Relaxed surfaces of K2Si2OB6 (R-3m)

Miller indices refer to the conventional cell with roughly a = 5.1 Å, c = 19.1 Å. A slab's termination, or an adsorbate's site, needn't be the most stable one. Unless it was free, the lattice is the bulk crystal's, which may come from another functional.

A (0001) slab (24 B, 8 K, 4 O and 8 Si atoms), relaxed in r2SCAN:
44
Lattice="5.0967 0 0 0 8.8277 0 0 0 28.0853" pbc="T T F"
O 0 0.143 7.78
K 2.548 7.95 7.874
K 0 2.748 8.312
Si 0 0.008 9.418
Si 2.548 4.399 9.826
B 0.861 5.39 10.136
B 4.236 5.39 10.136
B 2.548 2.442 10.209
B 0 6.933 10.156
B 1.641 0.944 10.27
B 3.456 0.944 10.27
B 0 4.854 11.575
B 0.882 6.411 11.564
B 4.215 6.411 11.564
B 2.548 0.469 11.675
B 1.654 1.986 11.663
B 3.443 1.986 11.663
Si 0 2.968 12.333
Si 2.548 7.347 12.303
K 0 0.003 13.265
K 2.548 4.411 13.41
O 2.548 7.202 14.026
O 0 3.097 14.059
K 0 5.888 14.675
K 2.548 1.468 14.821
Si 0 2.952 15.782
Si 2.548 7.331 15.752
B 0 1.003 16.41
B 0.894 8.313 16.422
B 4.202 8.313 16.422
B 1.666 3.888 16.522
B 3.43 3.888 16.522
B 2.548 5.445 16.51
B 0.907 0.527 17.815
B 4.189 0.527 17.815
B 2.548 3.366 17.929
B 1.688 4.909 17.949
B 3.409 4.909 17.949
B 0 7.857 17.877
Si 0 5.9 18.259
Si 2.548 1.464 18.668
K 2.548 7.551 19.773
K 0 2.349 20.211
O 2.548 1.328 20.306

A (0001) slab (12 B, 4 K, 2 O and 4 Si atoms), relaxed in r2SCAN with the first 7 atoms held:
22
Lattice="5.0967 0 0 -2.5483 4.4139 0 0 0 27.0887" pbc="T T F"
B 0.884 0.51 12.348
B 4.213 0.51 12.348
B 2.548 3.393 12.348
Si 2.548 1.471 13.046
K 0 2.943 14.043
O 2.548 1.471 14.773
K 0 0 15.503
K 0 0 8.047
O 0 2.943 8.439
K 2.548 1.471 9.474
Si 0 2.943 10.136
B 0 1.026 10.938
B -1.66 3.901 10.938
B 1.66 3.901 10.938
Si 2.548 1.471 16.505
B -0.89 2.429 17.209
B 0.89 2.429 17.209
B 0 3.97 17.209
B 0 1.94 18.636
B -0.869 3.444 18.636
B 0.869 3.444 18.636
Si 0 0 19.049
